Relaxed structures: R-3m RbTmS2(0001) on I41/amd TiO2(101)

6 cells of RbTmS2(0001) on 4 of TiO2(101), with [11-20] along [010]; the film is strained by −1.0% and −4.9% in the plane and +1.9% along its normal. The learned potential PET-MAD placed the film on the substrate, for up to three pairs of terminations. DFT then relaxed up to 6 Å on each side of the interface, with the rest of the substrate held and the rest of the film rigid, and the same atoms of each slab alone.

The interface (96 O, 18 Rb, 36 S, 48 Ti and 18 Tm atoms), relaxed in r2SCAN+rVV10:
216
Lattice="3.7853 0 0 0 20.4832 0 0 0 60.48" pbc="T T F"
O 3.781 0.949 7.653
O 1.888 6.07 7.653
O 3.781 11.191 7.653
O 1.888 16.312 7.653
O 1.89 3.062 8.286
O 3.783 8.183 8.286
O 1.89 13.304 8.286
O 3.783 18.425 8.286
Ti 3.782 2.561 8.508
Ti 1.889 7.681 8.508
Ti 3.782 12.802 8.508
Ti 1.889 17.923 8.508
O 3.782 4.516 9.058
Ti 1.884 4.893 9.076
O 1.89 9.637 9.058
Ti 3.777 10.013 9.076
O 3.782 14.757 9.058
Ti 1.884 15.134 9.076
O 1.89 19.878 9.058
Ti 3.777 20.255 9.076
O 3.784 1.625 10.017
O 1.891 6.746 10.017
O 3.784 11.867 10.017
O 1.891 16.988 10.017
O 1.891 4.502 11.115
O 3.784 9.622 11.115
O 1.891 14.743 11.115
O 3.784 19.864 11.115
Ti 0.004 1.138 11.912
Ti 1.897 6.258 11.912
Ti 0.004 11.379 11.912
Ti 1.897 16.5 11.912
O 1.893 1.54 12.038
O 0 6.661 12.038
O 1.893 11.782 12.038
O 0 16.902 12.038
O 0 3.019 12.593
O 1.893 8.14 12.593
O 0 13.26 12.593
O 1.893 18.381 12.593
Ti 1.893 3.386 12.739
Ti 0 8.506 12.739
Ti 1.893 13.627 12.739
Ti 0 18.748 12.739
O 0 0.109 13.473
O 1.893 5.229 13.473
O 0 10.35 13.473
O 1.893 15.471 13.473
O 1.893 3.053 14.644
O 0 8.174 14.644
O 1.893 13.295 14.644
O 0 18.415 14.644
Ti 1.893 4.897 15.377
Ti 0 10.018 15.377
Ti 1.893 15.138 15.377
Ti 0 20.259 15.377
O 1.893 0.143 15.523
O 0 5.264 15.523
O 1.893 10.385 15.523
O 0 15.505 15.523
O 0 1.62 16.11
O 1.893 6.74 16.11
O 0 11.861 16.11
O 1.893 16.982 16.11
Ti 1.893 1.986 16.256
Ti 0 7.107 16.256
Ti 1.893 12.228 16.256
Ti 0 17.349 16.256
O 1.893 3.83 16.99
O 0 8.951 16.99
O 1.893 14.072 16.99
O 0 19.193 16.99
O 1.893 1.654 18.161
O 0 6.775 18.161
O 1.893 11.896 18.161
O 0 17.016 18.161
Ti 1.893 3.498 18.894
Ti 0 8.619 18.894
Ti 1.893 13.739 18.894
Ti 0 18.86 18.894
O 0 3.865 19.04
O 1.893 8.985 19.04
O 0 14.106 19.04
O 1.893 19.227 19.04
O 0 0.221 19.628
O 1.893 5.341 19.628
O 0 10.462 19.628
O 1.893 15.583 19.628
Ti 1.893 0.588 19.774
Ti 0 5.708 19.774
Ti 1.893 10.829 19.774
Ti 0 15.95 19.774
O 1.893 2.431 20.507
O 0 7.552 20.507
O 1.893 12.673 20.507
O 0 17.794 20.507
O 1.893 0.255 21.678
O 0 5.376 21.678
O 1.893 10.497 21.678
O 0 15.617 21.678
Ti 1.893 2.099 22.412
Ti 0 7.219 22.412
Ti 1.893 12.34 22.412
Ti 0 17.461 22.412
O 0 2.436 22.561
O 1.893 7.558 22.56
O 0 12.679 22.557
O 1.892 17.806 22.556
O 1.893 3.931 23.119
O 0 9.051 23.126
O 1.893 14.175 23.113
O 0 19.296 23.124
Ti 3.785 4.33 23.219
Ti 1.893 9.46 23.225
Ti 0 14.582 23.211
Ti 1.892 19.698 23.223
O 1.892 0.956 24.082
O 0 6.078 24.068
O 1.893 11.196 24.065
O 3.785 16.321 24.065
O 0 3.815 25.132
O 1.893 8.927 25.144
O 0 14.061 25.11
O 1.892 19.179 25.137
Ti 1.892 0.551 26.049
Ti 0.001 5.68 26.021
O 1.893 6.044 26.138
Ti 1.893 10.779 26.051
O 0 11.15 26.12
Ti 3.784 15.9 26.059
O 1.892 16.263 26.13
O 3.784 0.894 26.182
Ti 3.784 2.891 26.646
Ti 0 13.111 26.59
Ti 1.892 18.226 26.625
Ti 1.893 8.016 26.663
O 1.892 2.375 26.835
O 0 7.477 26.912
O 1.893 12.601 26.88
O 3.784 17.724 26.872
O 0 4.484 27.508
O 1.893 9.609 27.516
O 3.784 14.677 27.5
O 1.891 19.799 27.54
Rb 3.778 19.556 29.868
Rb 3.771 5.847 29.978
Rb 3.772 12.662 30.002
S 1.882 0.186 32.162
S 3.773 3.599 32.179
S 1.879 7.011 32.192
S 3.772 10.428 32.203
S 1.88 13.829 32.187
S 3.773 17.261 32.153
Tm 3.774 1.354 33.627
Tm 3.773 15.026 33.631
Tm 1.881 18.405 33.636
Tm 1.88 4.739 33.668
Tm 3.772 8.186 33.651
Tm 1.879 11.571 33.685
S 1.881 2.485 35.174
S 3.772 5.917 35.181
S 1.879 9.317 35.191
S 3.772 12.763 35.184
S 1.88 16.156 35.166
S 3.773 19.574 35.162
Rb 1.88 0.269 37.54
Rb 3.772 3.682 37.54
Rb 1.88 7.096 37.54
Rb 3.772 10.51 37.54
Rb 1.88 13.924 37.54
Rb 3.772 17.338 37.54
S 3.772 1.391 39.91
S 1.879 4.805 39.91
S 3.772 8.219 39.91
S 1.879 11.633 39.91
S 3.772 15.047 39.91
S 1.879 18.461 39.91
Tm 1.88 2.544 41.417
Tm 3.772 5.958 41.417
Tm 1.88 9.372 41.417
Tm 3.772 12.785 41.417
Tm 1.88 16.199 41.417
Tm 3.772 19.613 41.417
S 1.879 0.284 42.923
S 3.772 3.698 42.923
S 1.879 7.111 42.923
S 3.772 10.525 42.923
S 1.879 13.939 42.923
S 3.772 17.353 42.923
Rb 3.772 1.407 45.291
Rb 1.88 4.82 45.291
Rb 3.772 8.234 45.291
Rb 1.88 11.648 45.291
Rb 3.772 15.062 45.291
Rb 1.88 18.476 45.291
S 1.878 2.587 47.628
S 3.771 5.981 47.632
S 1.878 9.415 47.628
S 3.771 12.808 47.632
S 1.878 16.242 47.628
S 3.771 19.636 47.632
Tm 1.877 0.341 49.175
Tm 3.77 3.724 49.198
Tm 1.877 7.168 49.175
Tm 3.77 10.551 49.198
Tm 1.877 13.996 49.175
Tm 3.77 17.379 49.198
S 3.773 1.49 50.721
S 1.878 4.893 50.731
S 3.773 8.318 50.721
S 1.878 11.72 50.731
S 3.773 15.146 50.721
S 1.878 18.548 50.731
Rb 3.773 6.088 52.821
Rb 3.773 12.916 52.821
Rb 3.773 19.744 52.821

The strained slab of R-3m RbTmS2(0001) alone (18 Rb, 36 S and 18 Tm atoms), relaxed in r2SCAN+rVV10:
72
Lattice="3.7853 0 0 0 20.4832 0 0 0 35.84" pbc="T T F"
Rb 3.771 5.806 6.628
Rb 3.771 12.631 6.628
Rb 3.771 19.46 6.627
S 1.878 0.174 8.673
S 3.771 3.573 8.675
S 1.878 7.001 8.674
S 3.771 10.4 8.676
S 1.878 13.829 8.673
S 3.771 17.228 8.675
Tm 3.771 1.346 10.162
Tm 1.878 4.721 10.185
Tm 3.771 8.174 10.163
Tm 1.878 11.548 10.185
Tm 3.771 15.002 10.162
Tm 1.878 18.376 10.184
S 1.878 2.476 11.676
S 3.77 5.909 11.67
S 1.878 9.304 11.677
S 3.77 12.737 11.669
S 1.878 16.132 11.676
S 3.771 19.564 11.669
Rb 1.877 0.255 14.045
Rb 3.77 3.669 14.045
Rb 1.877 7.083 14.045
Rb 3.77 10.497 14.045
Rb 1.877 13.91 14.045
Rb 3.77 17.324 14.045
S 3.769 1.378 16.416
S 1.876 4.792 16.416
S 3.769 8.206 16.416
S 1.876 11.619 16.416
S 3.769 15.033 16.416
S 1.876 18.447 16.416
Tm 1.877 2.53 17.922
Tm 3.77 5.944 17.922
Tm 1.877 9.358 17.922
Tm 3.77 12.772 17.922
Tm 1.877 16.186 17.922
Tm 3.77 19.6 17.922
S 1.877 0.27 19.429
S 3.769 3.684 19.429
S 1.877 7.098 19.429
S 3.769 10.512 19.429
S 1.877 13.926 19.429
S 3.769 17.339 19.429
Rb 3.77 1.393 21.797
Rb 1.877 4.807 21.797
Rb 3.77 8.221 21.797
Rb 1.877 11.634 21.797
Rb 3.77 15.048 21.797
Rb 1.877 18.462 21.797
S 1.875 2.573 24.133
S 3.768 5.967 24.138
S 1.875 9.401 24.133
S 3.768 12.795 24.138
S 1.875 16.229 24.133
S 3.768 19.622 24.138
Tm 1.874 0.327 25.681
Tm 3.767 3.71 25.704
Tm 1.874 7.155 25.681
Tm 3.767 10.538 25.704
Tm 1.874 13.982 25.681
Tm 3.767 17.366 25.704
S 3.77 1.477 27.227
S 1.876 4.879 27.236
S 3.77 8.305 27.227
S 1.876 11.707 27.236
S 3.77 15.132 27.227
S 1.876 18.534 27.236
Rb 3.77 6.075 29.326
Rb 3.77 12.903 29.326
Rb 3.77 19.73 29.326
